Relaxed structures from a DFT study of InEt3 adsorbed on bare β-Ga2O3(010)

They can include metastable forms and reference structures, such as a clean host or a free molecule. Learned potentials proposed many of the starting structures, and made any amorphous part.

A slab (C6Ga48H15InO72), relaxed in r2SCAN+rVV10 with the first 40 atoms held:
142
Lattice="11.595 0 0 -2.9132 11.8541 0 0 0 32" pbc="T T F"
O 1.456 0.069 5.014
O 7.253 0.069 5.014
O 1.499 3.641 5.036
O 7.296 3.641 5.036
O 4.134 3.983 5
O 9.931 3.983 5
O -1.263 7.878 5.001
O 4.535 7.878 5.001
O 1.372 8.219 5.035
O 7.17 8.219 5.035
O 1.415 11.791 5.014
O 7.213 11.791 5.014
Ga 1.415 1.8 5.404
Ga 7.213 1.8 5.404
Ga -0.049 4.481 5.366
Ga 5.748 4.481 5.366
Ga 2.92 7.38 5.366
Ga 8.718 7.38 5.366
Ga 1.456 10.06 5.404
Ga 7.253 10.06 5.404
Ga 4.34 0.983 6.488
Ga 10.137 0.983 6.488
Ga 3.006 4.064 6.47
Ga 8.803 4.064 6.47
Ga -0.135 7.796 6.471
Ga 5.663 7.796 6.471
Ga -1.469 10.877 6.488
Ga 4.329 10.877 6.488
O 0.099 5.854 6.574
O 5.896 5.854 6.574
O 2.772 6.006 6.574
O 8.57 6.006 6.574
O 0.068 2.008 6.723
O 5.866 2.008 6.723
O 2.818 2.07 6.684
O 8.616 2.07 6.684
O 0.053 9.79 6.684
O 5.85 9.79 6.684
O 2.803 9.852 6.723
O 8.6 9.852 6.723
O 4.19 4.08 8.044
O 4.294 0.016 8.114
O 7.289 0.006 8.082
O 10.078 0.029 8.115
O 1.567 3.873 8.116
O 7.365 3.876 8.143
O 9.991 4.056 8.057
O -1.316 7.782 8.059
O 4.497 7.788 8.055
O 1.307 7.979 8.11
O 7.128 7.993 8.134
O -1.423 11.841 8.1
Ga 7.122 1.908 8.21
Ga 0.019 4.911 8.187
Ga 5.805 4.921 8.195
Ga 8.665 6.926 8.201
Ga 2.868 6.952 8.187
Ga 1.537 9.964 8.239
Ga 1.321 1.897 8.254
Ga 7.351 9.972 8.253
Ga 3.014 4.032 9.539
Ga -0.115 7.822 9.537
Ga 5.685 7.847 9.54
Ga 8.828 4.007 9.552
Ga -1.43 10.843 9.628
Ga 4.348 10.822 9.57
Ga 4.275 0.982 9.681
Ga 10.125 1.018 9.655
O 5.876 1.896 9.659
O 2.76 2.053 9.658
O 8.537 2.05 9.7
O 0.033 5.91 9.703
O 2.841 5.942 9.689
O 5.902 5.944 9.697
O 8.643 5.907 9.717
O 0.116 9.792 9.663
O 5.908 9.812 9.663
O 2.75 9.95 9.712
O 0.153 1.856 9.76
O 8.518 10.047 9.761
O 4.319 3.991 11
O -1.369 7.927 11.045
O 1.556 3.877 11.086
O 10.073 3.895 11.087
O 4.437 7.912 11.063
O 1.381 7.968 11.104
O 7.196 8.027 11.113
Ga 6.952 1.858 11.169
O 7.317 3.803 11.224
O -1.312 11.779 11.236
O 4.441 11.801 11.176
O 4.308 0.02 11.261
O 10.011 0.131 11.308
Ga 1.416 1.878 11.336
Ga 0.032 4.924 11.3
Ga 5.827 4.983 11.301
Ga 2.907 6.882 11.309
Ga 8.702 6.93 11.293
Ga 1.58 9.952 11.311
Ga 7.408 10.016 11.365
Ga 3.013 4.084 12.354
Ga 8.78 4.186 12.416
Ga -0.038 7.705 12.368
Ga 5.784 7.745 12.369
Ga 4.328 10.43 12.392
Ga -1.43 10.489 12.54
Ga 10.241 1.46 12.561
O 2.938 2.267 12.613
O 5.876 9.586 12.739
O 6.009 1.796 12.773
O 0.278 1.973 12.811
O 2.914 5.819 12.77
O 8.68 5.913 12.786
O -0.006 5.975 12.772
O 5.848 6.02 12.787
O 0.073 9.524 12.763
O 2.749 9.831 12.762
O 8.536 9.947 12.829
Ga 4.308 1.01 12.881
O 8.832 2.473 13.155
H 1.739 0.146 13.92
H 6.792 11.621 13.851
H 4.671 3.786 14.157
H 1.346 10.895 14.444
C 3.879 0.056 14.544
In 7.19 1.985 14.563
H 6.989 4.675 14.671
C 2.376 0.07 14.831
H 4.515 11.07 14.758
C 6.573 11.782 14.92
C 7.989 0.058 15.187
C 4.995 4.03 15.175
H 10.055 0.787 15.288
H 2.058 0.985 15.335
C 6.512 3.904 15.286
H 4.406 0.518 15.387
H 4.655 5.05 15.368
H 7.009 10.884 15.365
H -0.871 11.068 15.423
H 4.468 3.353 15.851
H 6.851 4.055 16.312
H 4.883 11.835 16.26

The free adsorbate (C6H15In), relaxed in r2SCAN+rVV10:
22
C6H15In
In 0.352 -0.153 -0.207
C -1.785 -2.391 -0.115
C -0.835 -1.744 -1.127
H -2.464 -1.66 0.331
H -1.244 -2.867 0.707
H -2.407 -3.165 -0.574
H -1.406 -1.304 -1.949
H -0.173 -2.494 -1.566
C -2.093 1.813 -0.287
C -0.708 1.68 0.345
H -2.744 0.981 -0.013
H -2.601 2.734 0.018
H -2.04 1.824 -1.378
H -0.778 1.697 1.437
H -0.073 2.531 0.08
C 3.11 0.918 0.837
C 2.482 -0.34 0.241
H 3.03 1.77 0.159
H 2.621 1.211 1.769
H 4.173 0.783 1.06
H 2.595 -1.192 0.919
H 2.989 -0.632 -0.684
